Relaxed structures from a DFT study of an adlayer of atomic P on Mo/Si-terminated tetragonal MoSi2(110)

They can include metastable forms and reference structures, such as a clean host or a free molecule. Learned potentials proposed many of the starting structures, and made any amorphous part.

A slab (Mo28P21Si56), relaxed in rev-vdW-DF2 with the first 42 atoms held:
105
Lattice="12.0174 0 0 -6.0044 10.4182 0 0 0 22.5" pbc="T T F"
Si 10.746 0.245 6
Mo 8.155 0.744 6
Si 5.564 1.243 6
Si 3.021 1.733 6
Mo 0.43 2.232 6
Si 9.857 2.732 6
Si 7.314 3.222 6
Mo 4.723 3.721 6
Si 2.132 4.22 6
Si -0.411 4.71 6
Mo -3.002 5.209 6
Si 6.424 5.708 6
Si 3.881 6.198 6
Mo 1.29 6.697 6
Si -1.301 7.197 6
Si -3.844 7.686 6
Mo 5.583 8.186 6
Si 2.992 8.685 6
Si 0.449 9.175 6
Mo -2.142 9.674 6
Si -4.733 10.173 6
Mo 0 0 8.274
Si 9.426 0.499 8.274
Si 6.884 0.989 8.274
Mo 4.293 1.488 8.274
Si 1.702 1.988 8.274
Si -0.841 2.477 8.274
Mo 8.585 2.977 8.274
Si 5.994 3.476 8.274
Si 3.451 3.966 8.274
Mo 0.86 4.465 8.274
Si -1.731 4.964 8.274
Si 7.744 5.454 8.274
Mo 5.153 5.953 8.274
Si 2.562 6.452 8.274
Si 0.019 6.942 8.274
Mo -2.572 7.441 8.274
Si 6.854 7.941 8.274
Si 4.312 8.431 8.274
Mo 1.721 8.93 8.274
Si -0.871 9.429 8.274
Si -3.413 9.919 8.274
Si 10.757 0.244 10.526
Si 5.551 1.252 10.535
Si 3.026 1.728 10.55
Si 7.331 3.227 10.548
Si 2.123 4.237 10.523
Si -0.398 4.709 10.537
Si 6.45 5.698 10.542
Si 3.862 6.206 10.534
Mo 1.272 6.681 10.541
Si -1.31 7.186 10.514
Si -3.839 7.655 10.549
Si 2.98 8.671 10.507
Si 0.447 9.169 10.506
Mo -2.142 9.674 10.543
Si -4.736 10.163 10.53
Mo 8.161 0.76 10.574
Mo 0.436 2.234 10.574
Si 9.854 2.72 10.55
Mo 4.713 3.69 10.557
Mo -2.981 5.205 10.553
Mo 5.576 8.222 10.551
Si 6.053 3.479 12.745
Si -1.738 4.893 12.745
Mo 5.156 5.924 12.66
Si 0.01 6.883 12.749
Si 4.168 8.372 12.748
Mo 1.641 8.908 12.686
Si -0.874 9.335 12.707
Si -3.44 9.851 12.747
Si 9.456 0.354 12.778
Si 6.793 0.866 12.772
Si 1.726 1.972 12.783
Si -0.831 2.407 12.805
Si 3.397 4.004 12.755
Si 6.846 7.816 12.758
Mo 4.229 1.42 12.938
Mo 8.651 2.943 12.858
Mo 0.877 4.449 12.925
Mo -2.601 7.4 12.919
Mo -5.95 10.378 12.896
Si 2.653 6.479 13.081
Si 7.667 5.36 13.238
P 4.788 4.147 14.625
P 7.122 2.064 14.653
P 5.261 8.593 14.698
P 9.082 1.142 14.899
P -2.127 5.7 14.904
P 0.804 7.544 14.861
P -1.212 10.109 14.883
P -4.335 10.24 14.92
P 2.536 1.86 15.007
P -0.183 2.955 15.018
P -3.995 7.807 15.035
P 5.265 6.239 15.141
P 1.063 9.65 15.112
P 9.592 3.229 15.203
P 2.277 4.631 15.265
P 0.091 5.101 15.271
P -1.825 7.809 15.401
P 11.616 0.194 15.48
P 2.882 6.761 15.492
P 4.634 1.766 15.556
P 7.419 5.69 15.627

A slab (Mo28P22Si56), relaxed in rev-vdW-DF2 with the first 42 atoms held:
106
Lattice="12.0174 0 0 -6.0044 10.4182 0 0 0 22.5" pbc="T T F"
Si 10.746 0.245 6
Mo 8.155 0.744 6
Si 5.564 1.243 6
Si 3.021 1.733 6
Mo 0.43 2.232 6
Si 9.857 2.732 6
Si 7.314 3.222 6
Mo 4.723 3.721 6
Si 2.132 4.22 6
Si -0.411 4.71 6
Mo -3.002 5.209 6
Si 6.424 5.708 6
Si 3.881 6.198 6
Mo 1.29 6.697 6
Si -1.301 7.197 6
Si -3.844 7.686 6
Mo 5.583 8.186 6
Si 2.992 8.685 6
Si 0.449 9.175 6
Mo -2.142 9.674 6
Si -4.733 10.173 6
Mo 0 0 8.274
Si 9.426 0.499 8.274
Si 6.884 0.989 8.274
Mo 4.293 1.488 8.274
Si 1.702 1.988 8.274
Si -0.841 2.477 8.274
Mo 8.585 2.977 8.274
Si 5.994 3.476 8.274
Si 3.451 3.966 8.274
Mo 0.86 4.465 8.274
Si -1.731 4.964 8.274
Si 7.744 5.454 8.274
Mo 5.153 5.953 8.274
Si 2.562 6.452 8.274
Si 0.019 6.942 8.274
Mo -2.572 7.441 8.274
Si 6.854 7.941 8.274
Si 4.312 8.431 8.274
Mo 1.721 8.93 8.274
Si -0.871 9.429 8.274
Si -3.413 9.919 8.274
Mo 8.149 0.745 10.526
Si 5.576 1.225 10.527
Si 3.017 1.715 10.526
Mo 0.44 2.234 10.544
Si 9.865 2.722 10.548
Si 7.334 3.243 10.527
Mo 4.731 3.705 10.512
Si 2.121 4.242 10.502
Mo -2.979 5.214 10.542
Si 3.877 6.201 10.518
Mo 1.297 6.711 10.54
Si -3.843 7.656 10.532
Si 2.971 8.717 10.535
Mo -2.156 9.656 10.535
Si 10.73 0.259 10.607
Si -0.412 4.732 10.568
Si 6.443 5.699 10.581
Si -1.281 7.188 10.588
Mo 5.574 8.2 10.562
Si 0.435 9.165 10.562
Si -4.749 10.172 10.557
Mo 4.325 1.45 12.725
Si 1.719 2.108 12.733
Si 6.06 3.438 12.733
Si 3.44 3.894 12.654
Mo 5.097 5.902 12.727
Si 2.575 6.5 12.735
Si -3.416 9.754 12.725
Si 6.895 0.99 12.756
Si -0.86 2.474 12.808
Mo 8.6 3.003 12.785
Mo 0.904 4.447 12.827
Si -1.743 5.001 12.836
Si 6.862 7.829 12.774
Si 4.242 8.457 12.751
Si -0.881 9.398 12.818
Mo 6.002 10.405 12.841
Mo -2.595 7.446 12.855
Mo 1.695 8.962 12.865
Si 9.379 0.565 13.191
Si 7.736 5.439 13.208
Si 0.067 6.896 13.238
P 2.228 0.744 14.402
P 4.584 4.135 14.746
P 2.37 4.838 14.846
P 5.495 8.751 14.816
P 7.43 3.042 15.038
P -3.994 7.842 15.132
P 2.97 8.763 15.066
P 9.62 3.091 15.15
P 5.189 6.222 15.205
P 4.681 1.22 15.258
P 0.722 3.527 15.271
P -1.892 7.377 15.309
P 0.744 9.362 15.284
P 11.707 0.433 15.41
P 9.517 0.674 15.638
P 7.341 5.731 15.604
P 0.485 6.945 15.673
P 6.783 1.153 16.088
P 2.664 6.752 16.11
P -1.322 9.51 16.083
P -2.186 5.127 16.255
P -0.023 5.055 16.764

A slab (Mo28P22Si56), relaxed in rev-vdW-DF2 with the first 42 atoms held:
106
Lattice="12.0174 0 0 -6.0044 10.4182 0 0 0 22.5" pbc="T T F"
Si 10.746 0.245 6
Mo 8.155 0.744 6
Si 5.564 1.243 6
Si 3.021 1.733 6
Mo 0.43 2.232 6
Si 9.857 2.732 6
Si 7.314 3.222 6
Mo 4.723 3.721 6
Si 2.132 4.22 6
Si -0.411 4.71 6
Mo -3.002 5.209 6
Si 6.424 5.708 6
Si 3.881 6.198 6
Mo 1.29 6.697 6
Si -1.301 7.197 6
Si -3.844 7.686 6
Mo 5.583 8.186 6
Si 2.992 8.685 6
Si 0.449 9.175 6
Mo -2.142 9.674 6
Si -4.733 10.173 6
Mo 0 0 8.274
Si 9.426 0.499 8.274
Si 6.884 0.989 8.274
Mo 4.293 1.488 8.274
Si 1.702 1.988 8.274
Si -0.841 2.477 8.274
Mo 8.585 2.977 8.274
Si 5.994 3.476 8.274
Si 3.451 3.966 8.274
Mo 0.86 4.465 8.274
Si -1.731 4.964 8.274
Si 7.744 5.454 8.274
Mo 5.153 5.953 8.274
Si 2.562 6.452 8.274
Si 0.019 6.942 8.274
Mo -2.572 7.441 8.274
Si 6.854 7.941 8.274
Si 4.312 8.431 8.274
Mo 1.721 8.93 8.274
Si -0.871 9.429 8.274
Si -3.413 9.919 8.274
Si 10.765 0.243 10.535
Si 5.562 1.257 10.519
Si 3.017 1.726 10.519
Si 7.325 3.229 10.544
Mo 4.715 3.714 10.528
Si 2.13 4.222 10.528
Si -0.404 4.706 10.537
Si 3.868 6.192 10.518
Si -1.315 7.191 10.522
Si 2.987 8.674 10.525
Si 0.463 9.171 10.511
Mo -2.138 9.655 10.534
Si -4.734 10.166 10.529
Mo 8.163 0.732 10.585
Mo 0.434 2.236 10.581
Si 9.843 2.725 10.555
Mo -2.983 5.214 10.564
Si 6.438 5.699 10.557
Mo 1.279 6.689 10.584
Si -3.845 7.666 10.55
Mo 5.581 8.216 10.553
Mo 4.274 1.443 12.707
Si 6.045 3.461 12.749
Mo 5.101 5.944 12.688
Si 4.248 8.349 12.748
Si -0.846 9.372 12.698
Si 9.459 0.405 12.789
Si 6.795 0.891 12.774
Si 1.76 1.956 12.787
Si -0.846 2.413 12.788
Si 3.423 3.908 12.768
Si -1.752 4.898 12.771
Si 2.583 6.397 12.831
Si -0.022 6.87 12.794
Si 6.875 7.814 12.781
Si -3.43 9.893 12.757
Mo 8.621 2.938 12.852
Mo 0.874 4.427 12.941
Mo -2.597 7.451 12.879
Mo 1.706 8.859 12.892
Mo 6.012 10.357 12.907
Si 7.637 5.373 13.188
P 4.868 4.177 14.637
P 7.065 2.003 14.7
P -1.621 10.199 14.772
P 1.599 0.245 14.929
P 9.061 1.158 14.921
P -2.201 5.711 14.886
P 0.592 7.466 14.937
P 5.354 8.74 14.852
P -0.279 2.931 15.009
P -4.118 7.866 14.984
P 2.306 4.378 15.108
P 3.05 8.755 15.136
P 9.533 3.26 15.231
P 5.114 6.248 15.194
P 0.792 9.618 15.184
P 4.383 1.879 15.306
P -1.86 7.826 15.325
P 0.211 4.984 15.448
P 11.546 0.382 15.504
P 7.56 5.717 15.559
P 2.295 2.192 15.967
P 3.021 6.67 15.954

A slab (Mo28P22Si56), relaxed in rev-vdW-DF2 with the first 42 atoms held:
106
Lattice="12.0174 0 0 -6.0044 10.4182 0 0 0 22.5" pbc="T T F"
Si 10.746 0.245 6
Mo 8.155 0.744 6
Si 5.564 1.243 6
Si 3.021 1.733 6
Mo 0.43 2.232 6
Si 9.857 2.732 6
Si 7.314 3.222 6
Mo 4.723 3.721 6
Si 2.132 4.22 6
Si -0.411 4.71 6
Mo -3.002 5.209 6
Si 6.424 5.708 6
Si 3.881 6.198 6
Mo 1.29 6.697 6
Si -1.301 7.197 6
Si -3.844 7.686 6
Mo 5.583 8.186 6
Si 2.992 8.685 6
Si 0.449 9.175 6
Mo -2.142 9.674 6
Si -4.733 10.173 6
Mo 0 0 8.274
Si 9.426 0.499 8.274
Si 6.884 0.989 8.274
Mo 4.293 1.488 8.274
Si 1.702 1.988 8.274
Si -0.841 2.477 8.274
Mo 8.585 2.977 8.274
Si 5.994 3.476 8.274
Si 3.451 3.966 8.274
Mo 0.86 4.465 8.274
Si -1.731 4.964 8.274
Si 7.744 5.454 8.274
Mo 5.153 5.953 8.274
Si 2.562 6.452 8.274
Si 0.019 6.942 8.274
Mo -2.572 7.441 8.274
Si 6.854 7.941 8.274
Si 4.312 8.431 8.274
Mo 1.721 8.93 8.274
Si -0.871 9.429 8.274
Si -3.413 9.919 8.274
Si 10.727 0.232 10.522
Si 5.544 1.245 10.53
Si 3.022 1.731 10.53
Si 9.841 2.725 10.523
Si 7.33 3.227 10.529
Si 2.138 4.217 10.528
Si -0.398 4.704 10.539
Si 6.438 5.709 10.528
Si 3.884 6.19 10.528
Si -1.314 7.198 10.541
Si -3.842 7.689 10.515
Mo 5.581 8.184 10.523
Si 2.986 8.684 10.514
Si 0.455 9.161 10.549
Si -4.734 10.164 10.509
Mo 8.133 0.739 10.589
Mo 0.428 2.258 10.558
Mo 4.732 3.699 10.562
Mo -2.983 5.215 10.604
Mo 1.287 6.698 10.587
Mo -2.13 9.687 10.569
Si -0.946 2.363 12.738
Mo 5.176 5.933 12.716
Si 4.242 8.358 12.718
Mo 5.991 10.364 12.68
Si 9.437 0.425 12.84
Si 6.793 0.9 12.774
Si 1.696 1.871 12.761
Si 6.054 3.424 12.76
Si 3.451 3.954 12.793
Si 2.611 6.394 12.808
Si -0.051 6.847 12.789
Si 6.892 7.877 12.756
Si -0.881 9.347 12.825
Si -3.491 9.873 12.763
Mo 4.209 1.442 12.932
Mo 8.564 2.881 12.888
Mo 0.904 4.395 12.891
Si -1.693 4.859 12.872
Si 7.714 5.428 12.855
Mo -2.595 7.455 12.86
Mo 1.728 8.849 12.908
P 5.612 8.603 14.587
P 0.288 2.556 14.664
P 5.035 4.205 14.661
P 7.636 1.265 14.839
P -2.815 5.609 14.751
P 1.001 7.134 14.826
P -1.617 10.124 14.929
P 2.763 1.966 15.042
P 2.461 4.359 15.054
P -3.89 7.971 15.131
P 3.175 8.84 15.124
P -0.022 0.222 15.217
P 9.864 2.853 15.158
P 7.72 3.403 15.279
P 5.324 6.258 15.288
P -1.782 7.474 15.301
P 4.944 1.747 15.415
P 0.326 4.63 15.417
P 1.026 9.239 15.387
P 9.794 0.658 15.895
P 3.186 6.605 15.907
P -3.778 10.164 15.895

A slab (Mo28P22Si56), relaxed in rev-vdW-DF2 with the first 42 atoms held:
106
Lattice="12.0174 0 0 -6.0044 10.4182 0 0 0 22.5" pbc="T T F"
Si 10.746 0.245 6
Mo 8.155 0.744 6
Si 5.564 1.243 6
Si 3.021 1.733 6
Mo 0.43 2.232 6
Si 9.857 2.732 6
Si 7.314 3.222 6
Mo 4.723 3.721 6
Si 2.132 4.22 6
Si -0.411 4.71 6
Mo -3.002 5.209 6
Si 6.424 5.708 6
Si 3.881 6.198 6
Mo 1.29 6.697 6
Si -1.301 7.197 6
Si -3.844 7.686 6
Mo 5.583 8.186 6
Si 2.992 8.685 6
Si 0.449 9.175 6
Mo -2.142 9.674 6
Si -4.733 10.173 6
Mo 0 0 8.274
Si 9.426 0.499 8.274
Si 6.884 0.989 8.274
Mo 4.293 1.488 8.274
Si 1.702 1.988 8.274
Si -0.841 2.477 8.274
Mo 8.585 2.977 8.274
Si 5.994 3.476 8.274
Si 3.451 3.966 8.274
Mo 0.86 4.465 8.274
Si -1.731 4.964 8.274
Si 7.744 5.454 8.274
Mo 5.153 5.953 8.274
Si 2.562 6.452 8.274
Si 0.019 6.942 8.274
Mo -2.572 7.441 8.274
Si 6.854 7.941 8.274
Si 4.312 8.431 8.274
Mo 1.721 8.93 8.274
Si -0.871 9.429 8.274
Si -3.413 9.919 8.274
Si 10.722 0.246 10.499
Mo 8.149 0.745 10.543
Si 3.046 1.708 10.547
Mo 0.438 2.263 10.538
Si 9.853 2.761 10.505
Si 7.325 3.215 10.512
Si 2.129 4.217 10.527
Mo -3.003 5.209 10.531
Si 6.442 5.71 10.523
Si 3.883 6.197 10.523
Si -1.316 7.178 10.548
Si -3.836 7.704 10.513
Mo 5.57 8.184 10.521
Si 2.981 8.7 10.524
Si -4.716 10.158 10.549
Si 5.575 1.231 10.583
Mo 4.73 3.698 10.555
Si -0.418 4.71 10.585
Mo 1.291 6.706 10.598
Si 0.461 9.19 10.574
Mo -2.12 9.682 10.564
Si 1.7 1.814 12.702
Si -0.915 2.446 12.681
Si 6.094 3.383 12.719
Mo 5.15 5.922 12.707
Si 6.894 7.894 12.711
Mo 5.934 10.406 12.66
Si 9.416 0.486 12.754
Mo 8.605 2.973 12.779
Si 3.444 3.951 12.751
Si 7.747 5.434 12.796
Si 2.619 6.421 12.779
Si -0.095 6.817 12.78
Mo -2.583 7.434 12.77
Si 4.261 8.392 12.763
Si -0.884 9.395 12.797
Mo 0.93 4.374 12.918
Mo 4.216 1.481 12.954
Mo 1.734 8.912 12.954
Si 6.96 0.995 13.207
Si -1.761 4.953 13.241
Si -3.569 9.819 13.179
P 5.009 4.124 14.615
P 5.708 8.525 14.586
P 0.212 2.592 14.737
P 1.078 7.131 14.755
P 8.146 6.651 14.915
P -1.545 10.132 14.94
P 2.586 1.855 14.955
P 9.692 2.599 15.048
P 2.467 4.365 15.065
P 11.89 0.216 15.165
P 7.656 3.485 15.161
P 3.078 9.035 15.184
P 5.178 6.211 15.301
P -1.897 7.491 15.263
P 0.336 4.668 15.425
P 0.94 9.191 15.432
P 4.867 1.773 15.512
P 7.053 1.421 15.571
P -2.01 5.305 15.616
P -3.757 10.104 15.593
P 3.077 6.411 15.966
P 9.832 0.579 16.057

A slab (Mo28P22Si56), relaxed in rev-vdW-DF2 with the first 42 atoms held:
106
Lattice="12.0174 0 0 -6.0044 10.4182 0 0 0 22.5" pbc="T T F"
Si 10.746 0.245 6
Mo 8.155 0.744 6
Si 5.564 1.243 6
Si 3.021 1.733 6
Mo 0.43 2.232 6
Si 9.857 2.732 6
Si 7.314 3.222 6
Mo 4.723 3.721 6
Si 2.132 4.22 6
Si -0.411 4.71 6
Mo -3.002 5.209 6
Si 6.424 5.708 6
Si 3.881 6.198 6
Mo 1.29 6.697 6
Si -1.301 7.197 6
Si -3.844 7.686 6
Mo 5.583 8.186 6
Si 2.992 8.685 6
Si 0.449 9.175 6
Mo -2.142 9.674 6
Si -4.733 10.173 6
Mo 0 0 8.274
Si 9.426 0.499 8.274
Si 6.884 0.989 8.274
Mo 4.293 1.488 8.274
Si 1.702 1.988 8.274
Si -0.841 2.477 8.274
Mo 8.585 2.977 8.274
Si 5.994 3.476 8.274
Si 3.451 3.966 8.274
Mo 0.86 4.465 8.274
Si -1.731 4.964 8.274
Si 7.744 5.454 8.274
Mo 5.153 5.953 8.274
Si 2.562 6.452 8.274
Si 0.019 6.942 8.274
Mo -2.572 7.441 8.274
Si 6.854 7.941 8.274
Si 4.312 8.431 8.274
Mo 1.721 8.93 8.274
Si -0.871 9.429 8.274
Si -3.413 9.919 8.274
Si 10.747 0.267 10.538
Mo 8.149 0.752 10.549
Mo 0.438 2.241 10.529
Si 7.332 3.211 10.524
Si 2.143 4.212 10.526
Si 6.425 5.722 10.533
Si 3.881 6.205 10.523
Mo 1.305 6.69 10.548
Si -1.293 7.186 10.51
Si -3.86 7.696 10.534
Mo 5.568 8.201 10.524
Si 3.005 8.698 10.526
Si 0.453 9.173 10.543
Si 5.543 1.236 10.55
Si 3.015 1.715 10.575
Si 9.883 2.735 10.569
Mo 4.734 3.697 10.556
Si -0.405 4.704 10.562
Mo -2.99 5.212 10.557
Mo -2.139 9.689 10.56
Si -4.734 10.171 10.573
Si 7.673 5.327 12.735
Mo 5.139 5.95 12.726
Mo -2.553 7.422 12.689
Si 9.457 0.474 12.761
Si 6.827 0.928 12.808
Si 1.615 1.913 12.784
Mo 8.583 2.954 12.779
Si 6.05 3.388 12.758
Si 3.461 3.963 12.803
Mo 0.921 4.425 12.811
Si 2.619 6.436 12.793
Si -0.032 6.929 12.765
Si 6.871 7.92 12.765
Si 4.26 8.396 12.806
Mo 1.746 8.942 12.755
Si -0.862 9.317 12.802
Mo 5.946 10.405 12.783
Si -1.709 4.906 12.938
Mo 4.233 1.404 12.973
Si -0.89 2.521 13.024
Si -3.525 9.807 13.042
P 7.942 6.579 14.576
P 1.287 7.196 14.649
P 5.125 4.198 14.685
P 7.97 1.47 14.8
P -1.935 6.356 14.87
P 5.571 8.802 14.897
P 2.801 2.011 14.996
P 2.364 4.195 14.98
P -1.36 9.985 14.968
P -0.212 0.581 15.186
P 8.057 3.604 15.151
P -0.611 2.931 15.345
P 0.288 4.878 15.26
P 5.318 6.27 15.255
P 1.579 9.25 15.261
P 4.939 1.703 15.445
P -3.427 9.267 15.423
P 3.262 6.47 16.089
P 3.587 8.657 16.056
P 9.766 0.875 16.289
P 1.739 0.646 16.383
P 9.774 3.078 16.715
